Relaxed structures: R-3m RbSmO2(10-14) on P2/c GdTaO4(010)

2 cells of RbSmO2(10-14) on 2 of GdTaO4(010), with [1-210] along [101]; the film is strained by +2.2% and −3.3% in the plane and +0.4% along its normal. The learned potential PET-MAD placed the film on the substrate, for up to three pairs of terminations. DFT then relaxed up to 6 Å on each side of the interface, with the rest of the substrate held and the rest of the film rigid, and the same atoms of each slab alone.

The interface (16 Gd, 92 O, 14 Rb, 14 Sm and 16 Ta atoms), relaxed in r2SCAN+rVV10:
152
Lattice="-4.522 5.2896 0 -5.7599 -5.2896 0 0 0 51.84" pbc="T T F"
O -6.884 -2.409 6.546
O -8.848 -0.227 6.544
O -3.707 -0.227 6.544
O -6.265 2.881 6.546
Gd -5.607 -3.965 7.501
Gd -4.988 1.325 7.501
Ta -7.869 -1.321 7.65
Ta -2.728 -1.321 7.65
O -4.099 -2.564 8.388
O -6.494 -0.079 8.391
O -1.353 -0.079 8.391
O -3.481 2.725 8.388
O -6.846 -2.709 9.197
O -8.889 0.063 9.196
O -3.748 0.063 9.196
O -6.227 2.581 9.197
Ta -7.557 1.322 9.884
Ta -2.416 1.322 9.884
Gd -5.296 -1.321 10.235
Gd -4.677 3.968 10.235
O -4.219 -3.153 11.066
O -6.375 0.508 11.068
O -1.234 0.508 11.068
O -3.6 2.136 11.066
O -6.685 -2.105 11.959
O -9.048 -0.54 11.959
O -3.907 -0.54 11.959
O -6.066 3.185 11.959
Gd -5.605 -3.967 12.786
Gd -4.986 1.322 12.786
Ta -7.866 -1.322 13.179
Ta -2.725 -1.322 13.179
O -4.059 -2.6 13.897
O -6.532 -0.045 13.897
O -1.391 -0.045 13.897
O -3.44 2.689 13.897
O -6.842 -2.689 14.57
O -8.891 0.045 14.57
O -3.75 0.045 14.57
O -6.223 2.6 14.57
Ta -7.557 1.322 15.288
Ta -2.416 1.322 15.288
Gd -5.296 -1.322 15.681
Gd -4.677 3.967 15.681
O -4.216 -3.185 16.508
O -6.375 0.54 16.508
O -1.234 0.54 16.508
O -3.597 2.105 16.508
O -6.685 -2.105 17.421
O -9.048 -0.54 17.421
O -3.907 -0.54 17.421
O -6.066 3.185 17.421
Gd -5.605 -3.967 18.247
Gd -4.986 1.322 18.247
Ta -7.866 -1.322 18.641
Ta -2.725 -1.322 18.641
O -4.059 -2.6 19.358
O -6.532 -0.045 19.358
O -1.391 -0.045 19.358
O -3.44 2.689 19.358
O -6.842 -2.689 20.032
O -8.891 0.045 20.032
O -3.75 0.045 20.032
O -6.223 2.6 20.032
Ta -7.557 1.322 20.75
Ta -2.416 1.322 20.75
Gd -5.296 -1.322 21.143
Gd -4.677 3.967 21.143
O -4.216 -3.185 21.97
O -6.375 0.54 21.97
O -1.234 0.54 21.97
O -3.597 2.105 21.97
O -6.71 -2.116 22.897
O -3.924 -0.542 22.93
O -6.089 3.162 22.858
O -9.058 -0.53 22.962
Gd -5.615 -3.958 23.73
Gd -4.987 1.324 23.718
Ta -7.86 -1.34 24.135
Ta -2.708 -1.341 24.092
O -1.431 -0.025 24.725
O -4.016 -2.667 24.792
O -6.564 -0.023 24.792
O -3.387 2.615 24.783
O -6.157 2.586 25.47
O -6.748 -2.68 25.55
O -3.764 0 25.677
O -8.901 -0.013 25.754
Ta -7.548 1.34 26.212
Ta -2.36 1.31 26.225
Gd -5.304 -1.316 26.703
Gd -4.762 3.806 26.732
O -1.233 0.407 27.347
O -6.352 0.557 27.401
O -3.167 2.413 27.449
O -3.792 -2.805 27.458
O -5.37 3.32 28.891
O -5.312 -1.267 29.096
Rb -8.101 -1.411 29.544
Rb -5.916 -4.055 29.567
Sm -3.043 -1.641 29.584
Sm -5.251 1.052 29.552
O -3.083 0.583 29.836
O -7.567 1.318 30.054
O -3.153 -1.711 31.999
O -5.373 0.904 31.997
Rb -4.791 3.942 32.151
Rb -2.569 1.236 32.297
Sm -7.67 1.252 32.257
Sm -5.418 -1.391 32.395
O -5.49 -3.721 32.53
O -7.718 -1.137 32.519
O -5.563 -1.464 34.663
O -7.824 1.181 34.663
Sm -5.551 -3.866 34.891
Sm -7.812 -1.221 34.891
Rb -2.673 -1.219 34.891
Rb -4.934 1.426 34.891
O -2.043 1.667 35.117
O -4.304 4.311 35.117
O -5.671 -3.924 37.285
O -7.932 -1.279 37.285
Rb -5.042 -1.035 37.514
Rb -7.303 1.61 37.514
Sm -2.161 1.608 37.514
Sm -4.422 4.253 37.514
O -2.151 -0.794 37.74
O -4.412 1.851 37.74
O -2.281 1.55 39.908
O -4.542 4.194 39.908
Rb -5.151 -3.495 40.136
Rb -7.412 -0.85 40.136
Sm -2.269 -0.852 40.136
Sm -4.53 1.793 40.136
O -4.521 -0.609 40.362
O -6.782 2.036 40.362
O -2.337 -0.952 42.422
O -4.598 1.693 42.422
Sm -4.586 -0.605 42.688
Sm -6.847 2.04 42.688
Rb -1.775 1.964 42.674
Rb -4.037 4.608 42.674
O -4.622 -2.93 42.879
O -6.883 -0.286 42.879
O -4.718 -0.724 44.957
O -6.979 1.92 44.957
Sm -4.787 -3.08 45.05
Sm -7.048 -0.436 45.05
O -6.972 -2.664 45.286
O -9.233 -0.019 45.286
Rb -1.854 -0.468 45.535
Rb -4.115 2.177 45.535

The strained slab of R-3m RbSmO2(10-14) alone (28 O, 14 Rb and 14 Sm atoms), relaxed in r2SCAN+rVV10:
56
Lattice="-4.522 5.2896 0 -5.7599 -5.2896 0 0 0 30.24" pbc="T T F"
Rb -5.782 -4.09 7.016
Rb -8.043 -1.445 7.016
O -2.871 0.834 7.214
O -5.132 3.479 7.214
Sm -2.849 -1.44 7.425
Sm -5.11 1.205 7.425
O -5.207 -1.185 7.527
O -7.468 1.46 7.527
O -3.003 -1.584 9.66
O -5.264 1.06 9.66
Sm -5.353 -1.324 9.863
Sm -7.614 1.321 9.863
Rb -2.412 1.393 9.903
Rb -4.673 4.037 9.903
O -5.375 -3.648 10.106
O -7.636 -1.003 10.106
O -5.448 -1.349 12.267
O -7.709 1.296 12.267
Sm -5.436 -3.75 12.495
Sm -7.697 -1.106 12.495
Rb -2.558 -1.104 12.496
Rb -4.819 1.541 12.496
O -1.928 1.782 12.722
O -4.189 4.427 12.722
O -5.557 -3.809 14.89
O -7.818 -1.164 14.89
Rb -4.928 -0.919 15.118
Rb -7.189 1.725 15.118
Sm -2.046 1.724 15.118
Sm -4.307 4.368 15.118
O -2.037 -0.678 15.344
O -4.298 1.966 15.344
O -2.166 1.665 17.512
O -4.427 4.31 17.512
Rb -5.036 -3.38 17.741
Rb -7.297 -0.735 17.741
Sm -2.155 -0.737 17.74
Sm -4.415 1.908 17.74
O -4.406 -0.494 17.967
O -6.667 2.151 17.967
O -2.222 -0.836 20.026
O -4.483 1.808 20.026
Rb -7.421 -3.211 20.279
Rb -9.682 -0.566 20.279
Sm -4.472 -0.49 20.292
Sm -6.733 2.155 20.292
O -4.508 -2.815 20.484
O -6.769 -0.17 20.484
O -4.603 -0.609 22.561
O -6.864 2.036 22.561
Sm -4.672 -2.965 22.654
Sm -6.933 -0.32 22.654
O -6.858 -2.549 22.891
O -9.119 0.096 22.891
Rb -1.739 -0.353 23.139
Rb -4 2.292 23.139
